Relaxed surfaces of AlSi2Ge2Ti5Pt5 (I-4m2)

Miller indices refer to the conventional cell with roughly a = 4.2 Å, c = 29.6 Å. A slab's termination, or an adsorbate's site, needn't be the most stable one. Unless it was free, the lattice is the bulk crystal's, which may come from another functional.

A (105) slab (3 Al, 6 Ge, 15 Pt, 6 Si and 15 Ti atoms, net moment 1.6 μB), relaxed in r2SCAN with the first 15 atoms held:
45
Lattice="4.1799 0 0 -2.09 18.1879 0 0 0 23.2668" pbc="T T F"
Ge 2.09 1.307 10.774
Si 0 4.948 10.776
Al 2.09 8.582 10.774
Si 0 12.215 10.771
Ge 2.09 15.856 10.773
Pt 0 2.553 11.649
Pt 2.09 6.129 11.606
Pt 2.09 13.409 11.609
Pt 0 17.075 11.629
Pt 0 9.833 11.653
Ti 0 0.122 12.496
Ti 2.09 3.727 12.473
Ti 0 7.381 12.484
Ti 2.09 11.035 12.496
Ti 0 14.64 12.473
Ge 0 0.076 7.605
Ge 2.09 3.736 7.627
Al 2.09 11.012 7.567
Si 0 14.637 7.708
Si 0 7.385 7.796
Pt 2.09 1.304 8.227
Pt 2.09 8.558 8.215
Pt 2.09 15.827 8.215
Pt 0 4.964 8.298
Pt 0 12.266 8.282
Ti 0 2.521 9.028
Ti 2.09 6.124 9.046
Ti 0 9.82 9.048
Ti 0 17.064 8.998
Ti 2.09 13.452 9.052
Si 0 2.532 14.211
Al 2.09 6.159 14.211
Si 0 9.803 14.203
Ge 2.09 13.436 14.213
Ge 0 17.083 14.212
Pt 2.09 3.714 15.014
Pt 0 7.408 15.038
Pt 0 0.154 15.069
Pt 2.09 10.975 15.052
Pt 0 14.658 15.089
Ti 0 12.22 15.736
Ti 2.09 1.321 15.769
Ti 0 4.936 15.766
Ti 2.09 8.617 15.78
Ti 2.09 15.885 15.759

A (001) slab (2 Al, 4 Ge, 10 Pt, 4 Si and 10 Ti atoms), relaxed in r2SCAN with the first 16 atoms held:
30
Lattice="4.1799 0 0 0 8.3599 0 0 0 29.5863" pbc="T T F"
Si 0 0 11.82
Ti 2.09 2.09 11.796
Si 0 4.18 11.82
Ti 2.09 6.27 11.796
Pt 2.09 0 13.264
Pt 2.09 4.18 13.264
Ti 0 0 14.793
Al 2.09 2.09 14.793
Ti 0 4.18 14.793
Al 2.09 6.27 14.793
Pt 0 2.09 16.323
Pt 0 6.27 16.323
Si 0 0 17.766
Ti 2.09 2.09 17.79
Si 0 4.18 17.766
Ti 2.09 6.27 17.79
Pt 2.09 0.001 7.646
Ge 2.09 2.271 8.742
Ge 2.09 6.09 8.741
Ti 0 4.18 8.843
Ti 0 0 8.968
Pt 0 2.117 10.37
Pt 0 6.243 10.37
Pt 2.09 4.182 19.222
Pt 2.09 8.358 19.223
Ti 0 4.393 20.701
Ti 0 8.145 20.701
Ge 2.09 2.09 20.75
Ge 2.09 6.27 20.819
Pt 0 2.092 21.98

A (103) slab (3 Al, 6 Ge, 15 Pt, 6 Si and 15 Ti atoms, net moment 2.6 μB), relaxed in r2SCAN with the first 17 atoms held:
45
Lattice="4.1799 0 0 -2.09 16.1528 0 0 0 26.6512" pbc="T T F"
Si 0 14.836 11.202
Ti 0 5.005 11.597
Pt 0 0.028 11.768
Al 2.09 11.285 11.974
Ti 2.09 1.413 12.352
Pt 0 12.695 12.568
Si 0 7.734 12.747
Ti 2.09 14.047 13.138
Pt 2.09 9.064 13.307
Ge 2.09 4.176 13.516
Ti 0 10.474 13.9
Pt 0 5.579 14.106
Ge 0 0.619 14.285
Ti 2.09 6.901 14.663
Pt 2.09 1.992 14.864
Si 0 13.214 15.054
Ti 0 3.382 15.449
Si 2.09 0.56 7.683
Pt 0 1.773 8.039
Al 2.09 13.043 8.338
Ti 2.09 3.22 8.57
Pt 0 14.436 8.756
Ti 2.09 15.758 9.238
Si 0 9.513 9.374
Pt 2.09 10.738 9.492
Ge 2.09 5.827 9.67
Ti 0 12.181 10.014
Pt 0 7.197 10.291
Ge 0 2.277 10.491
Ti 2.09 8.48 10.809
Pt 2.09 3.61 11.03
Pt 2.09 14.526 15.588
Al 2.09 9.675 15.86
Ti 0 15.909 16.16
Pt 0 11.077 16.406
Si 0 6.098 16.633
Ti 2.09 12.48 16.992
Pt 2.09 7.423 17.154
Ge 2.09 2.551 17.38
Ti 0 8.784 17.623
Pt 0 3.927 17.965
Ge 2.09 15.004 18.208
Ti 2.09 5.242 18.404
Pt 2.09 0.337 18.565
Ti 0 1.612 19.077

A (101) slab (3 Al, 6 Ge, 15 Pt, 6 Si and 15 Ti atoms, net moment 3.8 μB), relaxed in r2SCAN with the first 15 atoms held:
45
Lattice="4.1799 0 0 -2.09 15.0323 0 0 0 26.7014" pbc="T T F"
Al 2.09 14.451 11.489
Pt 2.09 0.934 11.702
Ti 0 2.387 11.906
Ge 0 5.315 12.317
Pt 2.09 6.79 12.524
Ti 0 8.283 12.734
Si 0 11.217 13.146
Pt 2.09 12.646 13.346
Ti 0 14.161 13.559
Si 2.09 2.072 13.972
Pt 0 3.517 14.175
Ti 2.09 5.005 14.384
Ge 2.09 7.974 14.801
Pt 0 9.481 15.013
Ti 2.09 10.902 15.212
Al 0 0.23 7.511
Pt 2.09 1.629 7.709
Ti 0 3.156 7.78
Ge 0 5.937 8.107
Pt 2.09 7.382 8.501
Ti 0 8.783 8.626
Pt 2.09 13.269 9.211
Si 0 12.015 9.284
Ti 0 14.796 9.367
Si 2.09 2.7 9.879
Pt 0 4.101 10.054
Ti 2.09 5.581 10.24
Ge 2.09 8.578 10.682
Pt 0 10.049 10.847
Ti 2.09 11.471 11.086
Al 2.09 13.864 15.637
Pt 2.09 0.339 15.913
Ti 0 1.774 16.035
Ge 0 4.746 16.439
Pt 2.09 6.184 16.64
Ti 0 7.659 16.84
Si 0 10.642 17.294
Pt 2.09 12.04 17.486
Ti 0 13.504 17.654
Si 2.09 1.819 17.952
Pt 0 2.989 18.226
Ti 2.09 4.558 18.55
Ge 2.09 7.321 19.038
Pt 0 8.853 18.981
Ti 2.09 10.207 19.208
